Relaxed structures: P63/mmc Hf(0001) on Pm-3m YMg(110)

12 cells of Hf(0001) on 5 of YMg(110), with [1-210] along [1-1-2]; the film is strained by −0.4% and −2.5% in the plane and +0.5% along its normal. The learned potential PET-MAD placed the film on the substrate, for up to three pairs of terminations. DFT then relaxed up to 6 Å on each side of the interface, with the rest of the substrate held and the rest of the film rigid, and the same atoms of each slab alone.

The interface (Hf60Mg25Y25), relaxed in r2SCAN+rVV10:
110
Lattice="-7.6049 5.3775 0 -3.8025 -10.755 0 0 0 38.4" pbc="T T F"
Mg -5.705 -8.076 7.409
Mg -9.508 -2.698 7.409
Mg -5.705 -2.698 7.409
Mg -1.903 -2.698 7.409
Mg -5.705 2.679 7.409
Y -7.606 -5.388 7.568
Y -3.804 -5.388 7.568
Y -7.606 -0.011 7.568
Y -3.804 -0.011 7.568
Y -7.606 5.367 7.568
Y -3.807 -8.068 10.077
Y -7.609 -2.69 10.077
Y -3.807 -2.69 10.077
Y -7.609 2.687 10.077
Y -3.807 2.687 10.077
Mg -9.506 -5.378 10.165
Mg -5.704 -5.378 10.165
Mg -1.901 -5.378 10.165
Mg -5.704 0 10.165
Mg -1.901 0 10.165
Mg -5.704 -8.066 12.794
Y -7.605 -5.377 12.794
Y -3.803 -5.378 12.794
Mg -9.506 -2.689 12.794
Mg -5.704 -2.689 12.794
Mg -1.901 -2.689 12.794
Y -7.605 0 12.794
Y -3.803 0 12.794
Y 0 0 12.794
Mg -5.704 2.689 12.794
Y -7.596 -8.068 15.422
Mg -5.677 -5.384 15.443
Y -7.6 -2.684 15.438
Y -3.803 -8.075 15.493
Mg -9.516 -5.372 15.461
Mg -1.902 -5.372 15.467
Y -3.81 -2.695 15.508
Mg -5.708 0 15.453
Mg -1.886 -0.018 15.463
Y -7.598 2.684 15.517
Y -7.555 -5.374 18.045
Y -7.599 0.023 18.145
Y -3.795 -0.039 18.096
Mg -5.835 -8.05 18.178
Y -11.385 -5.392 18.182
Y -3.819 -5.41 18.167
Mg -9.42 -2.789 18.181
Mg -5.781 -2.687 18.216
Mg -5.494 2.704 18.192
Mg -1.942 -2.684 18.28
Hf -7.573 -6.941 20.92
Hf -7.265 -3.768 20.927
Hf -4.295 -2.412 20.878
Hf -6.708 2.462 20.92
Hf -4.932 -8.724 20.97
Hf -10.036 -5.14 21.02
Hf -1.844 -4.297 20.966
Hf -9.802 -1.899 20.993
Hf -1.531 -1.018 20.982
Hf -4.777 -5.562 21.09
Hf -6.882 -0.663 21.074
Hf -4.088 0.762 21.058
Hf -6.789 -8.549 23.41
Hf -3.965 -7.247 23.443
Hf -6.573 -5.446 23.44
Hf -3.644 -4.072 23.425
Hf -9.029 -3.615 23.407
Hf -6.155 -2.345 23.39
Hf -3.35 -0.96 23.424
Hf -5.893 0.855 23.448
Hf -8.419 2.63 23.406
Hf -5.563 3.924 23.396
Hf -4.289 -10.366 23.462
Hf -8.736 -0.508 23.461
Hf -5.012 -8.701 25.981
Hf -7.547 -6.909 25.981
Hf -4.696 -5.565 25.981
Hf -10.082 -5.116 25.981
Hf -1.844 -4.22 25.981
Hf -7.231 -3.772 25.981
Hf -4.379 -2.428 25.981
Hf -9.765 -1.98 25.981
Hf -1.527 -1.083 25.981
Hf -6.914 -0.635 25.981
Hf -4.062 0.709 25.981
Hf -6.597 2.502 25.981
Hf -4.299 -10.384 28.55
Hf -6.834 -8.591 28.55
Hf -3.983 -7.247 28.55
Hf -9.369 -6.799 28.55
Hf -6.517 -5.455 28.55
Hf -3.666 -4.11 28.55
Hf -9.052 -3.662 28.55
Hf -6.201 -2.318 28.55
Hf -3.349 -0.973 28.55
Hf -8.736 -0.525 28.55
Hf -5.884 0.819 28.55
Hf -8.419 2.612 28.55
Hf -5.022 -8.72 30.991
Hf -7.557 -6.927 30.991
Hf -4.706 -5.583 30.991
Hf -10.092 -5.135 30.991
Hf -1.854 -4.239 30.991
Hf -7.241 -3.791 30.991
Hf -4.389 -2.446 30.991
Hf -9.776 -1.998 30.991
Hf -1.537 -1.102 30.991
Hf -6.924 -0.654 30.991
Hf -4.072 0.691 30.991
Hf -6.607 2.483 30.991

The strained slab of P63/mmc Hf(0001) alone (Hf60), relaxed in r2SCAN+rVV10:
60
Lattice="-7.6049 5.3775 0 -3.8025 -10.755 0 0 0 23.04" pbc="T T F"
Hf -10.095 -5.129 6.55
Hf -5.025 -8.713 6.552
Hf -7.559 -6.92 6.553
Hf -4.708 -5.575 6.551
Hf -1.856 -4.232 6.552
Hf -7.243 -3.784 6.553
Hf -4.392 -2.439 6.552
Hf -9.778 -1.991 6.553
Hf -1.538 -1.095 6.553
Hf -6.926 -0.647 6.551
Hf -4.074 0.698 6.551
Hf -6.609 2.489 6.55
Hf -4.293 -10.379 8.938
Hf -6.829 -8.588 8.937
Hf -3.978 -7.242 8.937
Hf -9.364 -6.794 8.936
Hf -6.511 -5.45 8.938
Hf -3.66 -4.106 8.937
Hf -9.048 -3.659 8.937
Hf -6.195 -2.313 8.937
Hf -3.343 -0.968 8.937
Hf -8.73 -0.521 8.937
Hf -5.878 0.824 8.937
Hf -8.413 2.616 8.937
Hf -4.999 -8.695 11.52
Hf -7.534 -6.902 11.52
Hf -4.682 -5.558 11.52
Hf -10.069 -5.11 11.52
Hf -1.83 -4.214 11.52
Hf -7.217 -3.765 11.52
Hf -4.365 -2.421 11.52
Hf -9.752 -1.973 11.52
Hf -1.513 -1.077 11.52
Hf -6.9 -0.629 11.52
Hf -4.048 0.716 11.52
Hf -6.583 2.508 11.52
Hf -4.286 -10.377 14.089
Hf -6.821 -8.585 14.089
Hf -3.969 -7.24 14.089
Hf -9.356 -6.792 14.089
Hf -6.504 -5.448 14.089
Hf -3.652 -4.104 14.089
Hf -9.039 -3.655 14.089
Hf -6.187 -2.311 14.089
Hf -3.335 -0.967 14.089
Hf -8.722 -0.518 14.089
Hf -5.87 0.826 14.089
Hf -8.405 2.618 14.089
Hf -5.009 -8.713 16.53
Hf -7.544 -6.921 16.53
Hf -4.692 -5.576 16.53
Hf -10.079 -5.128 16.53
Hf -1.84 -4.232 16.53
Hf -7.227 -3.784 16.53
Hf -4.375 -2.439 16.53
Hf -9.762 -1.991 16.53
Hf -1.523 -1.095 16.53
Hf -6.91 -0.647 16.53
Hf -4.058 0.697 16.53
Hf -6.593 2.49 16.53
